Relaxed structures: Fd-3m LaRh2(100) on Cm AlGa3N4(010) [wurtzite (11-20)]

2 cells of LaRh2(100) on 1 of AlGa3N4(010), with [011] along [001]; the film is strained by +1.5% and −4.8% in the plane and +2.5% along its normal. The learned potential PET-MAD placed the film on the substrate, for up to three pairs of terminations. DFT then relaxed up to 6 Å on each side of the interface, with the rest of the substrate held and the rest of the film rigid, and the same atoms of each slab alone.

The interface (12 Al, 36 Ga, 14 La, 48 N and 28 Rh atoms), relaxed in r2SCAN+rVV10:
138
Lattice="5.4754 0 0 0.0009 10.2742 0 0 0 46.08" pbc="T T F"
N 0.877 0.645 7.032
N 2.756 3.216 7.14
N 0.904 5.853 7.075
N 2.712 8.364 7.088
Ga 1.083 2.449 7.297
Ga 2.538 5.029 7.282
Al 1.093 7.612 7.316
Ga 2.558 10.172 7.285
Ga 5.45 0.002 8.601
N 3.646 0.691 8.641
Al 3.665 2.589 8.633
Ga 5.462 5.155 8.601
N 3.65 5.781 8.643
Ga 3.67 7.72 8.612
N 5.436 3.203 8.651
N 0.036 8.324 8.666
N 0.9 0.633 10.221
N 2.783 3.173 10.24
N 0.909 5.814 10.226
N 2.714 8.336 10.234
Ga 2.737 0.014 10.258
Ga 0.919 2.582 10.259
Ga 2.731 5.136 10.252
Al 0.922 7.716 10.258
N 3.658 0.689 11.815
Al 3.653 2.587 11.815
N 5.441 3.205 11.815
Ga 0.01 5.158 11.815
N 3.652 5.774 11.815
Ga 3.652 7.718 11.815
N 0.042 8.312 11.815
Ga 0.001 10.273 11.815
Ga 2.747 0.021 13.396
N 0.914 0.637 13.396
Ga 0.914 2.581 13.396
N 2.779 3.175 13.396
Ga 2.738 5.136 13.396
N 0.921 5.827 13.396
Al 0.916 7.724 13.396
N 2.704 8.342 13.396
N 3.658 0.689 14.976
Al 3.653 2.587 14.976
N 5.441 3.205 14.976
Ga 0.01 5.158 14.976
N 3.652 5.774 14.976
Ga 3.652 7.718 14.976
N 0.042 8.312 14.976
Ga 0.001 10.273 14.976
Ga 2.747 0.021 16.557
N 0.914 0.637 16.557
Ga 0.914 2.581 16.557
N 2.779 3.175 16.557
Ga 2.738 5.136 16.557
N 0.921 5.827 16.557
Al 0.916 7.724 16.557
N 2.704 8.342 16.557
N 3.658 0.689 18.138
Al 3.653 2.587 18.138
N 5.441 3.205 18.138
Ga 0.01 5.158 18.138
N 3.652 5.774 18.138
Ga 3.652 7.718 18.138
N 0.042 8.312 18.138
Ga 0.001 10.273 18.138
Ga 2.747 0.016 19.713
N 0.917 0.634 19.715
Ga 0.914 2.576 19.716
N 2.774 3.175 19.714
Ga 2.739 5.134 19.714
N 0.924 5.818 19.716
Al 0.917 7.718 19.717
N 2.706 8.339 19.722
N 3.67 0.68 21.282
Al 3.658 2.578 21.281
N 5.443 3.2 21.291
Ga 0.017 5.15 21.305
N 3.665 5.773 21.283
Ga 3.656 7.711 21.301
N 0.036 8.309 21.287
Ga 0.009 10.267 21.305
Ga 2.772 0.01 22.868
N 0.946 0.643 22.865
Ga 0.908 2.577 22.883
N 2.761 3.188 22.859
Ga 2.762 5.138 22.866
N 0.95 5.825 22.866
Al 0.896 7.72 22.88
N 2.684 8.344 22.89
N 3.796 0.739 24.357
Al 3.711 2.583 24.352
N 5.425 3.228 24.432
N 3.793 5.813 24.372
N 5.453 8.351 24.395
Ga 0.134 0.015 24.549
Ga 3.654 7.726 24.452
Ga 0.157 5.158 24.552
Rh 2.394 0.359 25.767
Rh 2.413 5.471 25.78
La 0.801 2.731 26.595
La 0.783 7.881 26.579
Rh 3.275 9.215 27.75
Rh 3.453 1.489 27.819
Rh 3.283 4.074 27.763
Rh 3.444 6.628 27.821
La 0.56 0.205 28.79
La 0.556 5.347 28.794
Rh 2.069 2.777 29.705
Rh 4.814 2.823 29.662
Rh 2.066 7.918 29.699
Rh 4.811 7.962 29.657
La 3.371 0.216 30.703
La 3.369 5.356 30.705
Rh 0.673 1.519 31.649
Rh 0.674 6.656 31.649
Rh 0.674 4.086 31.661
Rh 0.674 9.223 31.661
La 3.412 2.803 32.665
La 3.413 7.94 32.665
Rh 2.043 0.237 33.609
Rh 4.781 0.236 33.611
Rh 2.044 5.374 33.609
Rh 4.781 5.373 33.611
La 0.676 2.867 34.568
La 0.677 8.004 34.568
Rh 3.409 1.511 35.577
Rh 3.413 4.096 35.599
Rh 3.41 6.648 35.577
Rh 3.414 9.233 35.599
La 0.679 0.364 36.577
La 0.679 5.501 36.577
Rh 2.05 2.843 37.466
Rh 4.776 2.838 37.461
Rh 2.05 7.98 37.466
Rh 4.777 7.975 37.461
La 3.419 0.362 38.685
La 3.42 5.499 38.685
Rh 0.66 4.435 39.022
Rh 0.66 9.572 39.022

The strained slab of Fd-3m LaRh2(100) alone (14 La and 28 Rh atoms), relaxed in r2SCAN+rVV10:
42
Lattice="5.4754 0 0 0.0009 10.2742 0 0 0 25.92" pbc="T T F"
Rh 1.719 5.026 6.559
Rh 1.719 10.161 6.559
La 0.472 2.99 6.713
La 0.467 8.128 6.712
Rh 3.345 1.492 8.097
Rh 3.347 6.63 8.097
Rh 3.467 4.068 8.2
Rh 3.468 9.206 8.2
La 0.574 0.287 9.098
La 0.574 5.424 9.097
Rh 2.05 2.788 10.04
Rh 4.822 2.773 10.033
Rh 2.051 7.925 10.04
Rh 4.823 7.91 10.034
La 3.389 0.208 10.988
La 3.389 5.345 10.988
Rh 0.693 1.49 11.996
Rh 0.693 4.057 12.008
Rh 0.693 6.627 11.996
Rh 0.694 9.194 12.008
La 3.432 2.774 13.012
La 3.432 7.911 13.012
Rh 2.063 0.208 13.956
Rh 4.8 0.207 13.957
Rh 2.063 5.345 13.956
Rh 4.801 5.344 13.957
La 0.696 2.838 14.915
La 0.696 7.975 14.915
Rh 3.429 1.482 15.924
Rh 3.433 4.066 15.946
Rh 3.429 6.619 15.924
Rh 3.433 9.203 15.946
La 0.699 0.335 16.923
La 0.699 5.472 16.923
Rh 2.069 2.813 17.812
Rh 4.796 2.809 17.808
Rh 4.796 7.946 17.808
Rh 2.07 7.95 17.812
La 3.439 0.333 19.032
La 3.439 5.47 19.032
Rh 0.679 4.405 19.368
Rh 0.68 9.543 19.368

The strained slab of Fd-3m LaRh2(100) alone (14 La and 28 Rh atoms), relaxed in r2SCAN+rVV10:
42
Lattice="5.4754 0 0 0.0009 10.2742 0 0 0 25.6" pbc="T T F"
Rh 1.687 0.734 6.608
Rh 1.687 3.314 6.606
Rh 1.688 5.872 6.608
Rh 1.688 8.451 6.606
La 4.422 4.595 7.007
La 4.423 9.732 7.007
Rh 0.277 2.026 8.397
Rh 3.095 2.026 8.398
Rh 0.277 7.163 8.397
Rh 3.096 7.163 8.398
La 1.685 4.594 9.273
La 1.686 9.731 9.273
Rh 4.424 0.708 10.263
Rh 4.424 3.342 10.265
Rh 4.425 5.845 10.263
Rh 4.425 8.479 10.265
La 1.686 2.025 11.276
La 1.687 7.162 11.276
Rh 0.317 4.595 12.268
Rh 3.055 4.596 12.266
Rh 0.318 9.732 12.268
Rh 3.055 9.733 12.266
La 4.424 2.025 13.211
La 4.424 7.162 13.211
Rh 1.687 0.739 14.238
Rh 1.687 3.3 14.228
Rh 1.687 5.877 14.238
Rh 1.687 8.437 14.228
La 4.42 4.592 15.195
La 4.42 9.729 15.195
Rh 0.315 2.023 16.217
Rh 3.051 2.019 16.223
Rh 0.316 7.16 16.217
Rh 3.052 7.156 16.223
La 1.681 4.581 17.023
La 1.681 9.718 17.023
Rh 4.429 0.686 18.083
Rh 4.423 3.344 18.1
Rh 4.429 5.824 18.083
Rh 4.423 8.482 18.1
La 1.675 2.01 19.002
La 1.676 7.147 19.002

The interface (12 Al, 36 Ga, 14 La, 48 N and 28 Rh atoms), relaxed in r2SCAN+rVV10:
138
Lattice="5.4754 0 0 0.0009 10.2742 0 0 0 44.8" pbc="T T F"
N 0.877 0.645 6.745
N 0.904 5.853 6.787
N 2.712 8.364 6.801
N 2.756 3.216 6.853
Ga 1.083 2.449 7.01
Ga 2.538 5.029 6.994
Al 1.093 7.612 7.028
Ga 2.558 10.172 6.997
Ga 5.45 0.002 8.314
Al 3.665 2.589 8.346
Ga 5.462 5.155 8.314
Ga 3.67 7.72 8.325
N 3.646 0.691 8.354
N 5.436 3.203 8.364
N 3.65 5.781 8.355
N 0.036 8.324 8.379
N 0.9 0.633 9.934
N 0.909 5.814 9.939
N 2.714 8.336 9.947
Ga 2.737 0.014 9.971
Ga 0.919 2.582 9.971
N 2.783 3.173 9.953
Ga 2.731 5.136 9.965
Al 0.922 7.716 9.971
N 3.658 0.689 11.528
Al 3.653 2.587 11.528
N 5.441 3.205 11.528
Ga 0.01 5.158 11.528
N 3.652 5.774 11.528
Ga 3.652 7.718 11.528
N 0.042 8.312 11.528
Ga 0.001 10.273 11.528
Ga 2.747 0.021 13.108
N 0.914 0.637 13.108
Ga 0.914 2.581 13.108
N 2.779 3.175 13.108
Ga 2.738 5.136 13.108
N 0.921 5.827 13.108
Al 0.916 7.724 13.108
N 2.704 8.342 13.108
N 3.658 0.689 14.689
Al 3.653 2.587 14.689
N 5.441 3.205 14.689
Ga 0.01 5.158 14.689
N 3.652 5.774 14.689
Ga 3.652 7.718 14.689
N 0.042 8.312 14.689
Ga 0.001 10.273 14.689
Ga 2.747 0.021 16.27
N 0.914 0.637 16.27
Ga 0.914 2.581 16.27
N 2.779 3.175 16.27
Ga 2.738 5.136 16.27
N 0.921 5.827 16.27
Al 0.916 7.724 16.27
N 2.704 8.342 16.27
N 3.658 0.689 17.851
Al 3.653 2.587 17.851
N 5.441 3.205 17.851
Ga 0.01 5.158 17.851
N 3.652 5.774 17.851
Ga 3.652 7.718 17.851
N 0.042 8.312 17.851
Ga 0.001 10.273 17.851
Ga 2.743 0.021 19.443
N 0.906 0.637 19.445
Ga 0.927 2.577 19.399
N 2.782 3.179 19.428
Ga 2.736 5.14 19.446
N 0.914 5.822 19.444
Al 0.927 7.721 19.4
N 2.713 8.342 19.43
N 0.045 8.323 20.94
Ga 5.452 0.002 21.033
N 3.629 0.684 21.044
Al 3.673 2.585 20.996
N 5.455 3.211 20.953
Ga 5.459 5.159 21.028
Ga 3.672 7.717 21.008
N 3.622 5.774 21.051
Ga 0.977 2.579 22.47
Al 0.953 7.718 22.463
N 2.822 3.198 22.585
N 0.866 5.828 22.647
N 2.731 8.345 22.593
Ga 2.69 0.011 22.651
N 0.862 0.65 22.655
Ga 2.684 5.145 22.663
N 0.101 8.346 23.942
N 0.09 3.218 24.009
Al 3.862 2.596 24.071
N 3.517 0.783 24.208
Ga 5.308 5.07 24.208
Ga 3.802 7.759 24.161
Ga 5.3 10.183 24.214
N 3.495 5.851 24.253
La 1.388 2.048 25.662
La 1.315 7.232 25.689
Rh 4.287 0.775 26.372
Rh 4.234 5.907 26.392
Rh 3.819 3.367 26.572
Rh 3.835 8.513 26.612
La 1.326 4.609 27.708
La 1.366 9.752 27.744
Rh 2.706 1.927 28.506
Rh 5.404 2.01 28.454
Rh 2.694 7.051 28.514
Rh 5.39 7.147 28.47
La 4.047 4.565 29.534
La 4.071 9.713 29.549
Rh 1.325 3.285 30.445
Rh 1.256 0.721 30.463
Rh 1.248 5.856 30.467
Rh 1.337 8.418 30.453
La 4.026 2.005 31.475
La 4.026 7.142 31.475
Rh 2.657 4.575 32.42
Rh 5.394 4.576 32.419
Rh 2.658 9.712 32.42
Rh 5.395 9.713 32.419
La 1.286 2.005 33.404
La 1.286 7.142 33.404
Rh 4.024 0.701 34.4
Rh 4.025 3.302 34.391
Rh 4.024 5.838 34.4
Rh 4.026 8.439 34.391
La 1.282 4.572 35.424
La 1.283 9.71 35.424
Rh 2.711 2.006 36.318
Rh 5.338 2.004 36.319
Rh 2.712 7.143 36.318
Rh 5.338 7.141 36.319
La 4.016 4.58 37.644
La 4.017 9.717 37.644
Rh 1.287 0.708 38.086
Rh 1.288 3.293 38.091
Rh 1.287 5.845 38.086
Rh 1.288 8.43 38.091

The strained slab of Fd-3m LaRh2(100) alone (14 La and 28 Rh atoms), relaxed in r2SCAN+rVV10:
42
Lattice="5.4754 0 0 0.0009 10.2742 0 0 0 25.92" pbc="T T F"
La 0.22 2 6.586
La 2.217 7.183 6.608
Rh 3.88 3.34 7.742
Rh 3.823 0.691 7.763
Rh 4.059 5.841 7.75
Rh 4.104 8.49 7.76
La 1.227 4.584 8.758
La 1.225 9.733 8.783
Rh 2.505 2.03 9.685
Rh 5.239 2.013 9.686
Rh 2.695 7.174 9.685
Rh 5.432 7.158 9.681
La 3.965 4.593 10.69
La 3.963 9.729 10.711
Rh 1.182 0.732 11.619
Rh 1.177 3.316 11.616
Rh 1.283 5.866 11.611
Rh 1.272 8.45 11.621
La 3.965 2.021 12.656
La 3.965 7.158 12.656
Rh 2.596 4.591 13.602
Rh 5.334 4.593 13.6
Rh 2.597 9.729 13.602
Rh 5.334 9.73 13.6
La 1.225 2.021 14.585
La 1.225 7.158 14.585
Rh 3.963 0.718 15.582
Rh 3.964 3.319 15.572
Rh 3.963 5.855 15.582
Rh 3.965 8.456 15.572
La 1.222 4.589 16.605
La 1.222 9.726 16.605
Rh 2.651 2.022 17.499
Rh 5.277 2.021 17.501
Rh 2.651 7.16 17.499
Rh 5.278 7.158 17.501
La 3.956 4.596 18.825
La 3.956 9.733 18.825
Rh 1.226 0.725 19.267
Rh 1.227 3.31 19.273
Rh 1.226 5.862 19.267
Rh 1.227 8.447 19.273
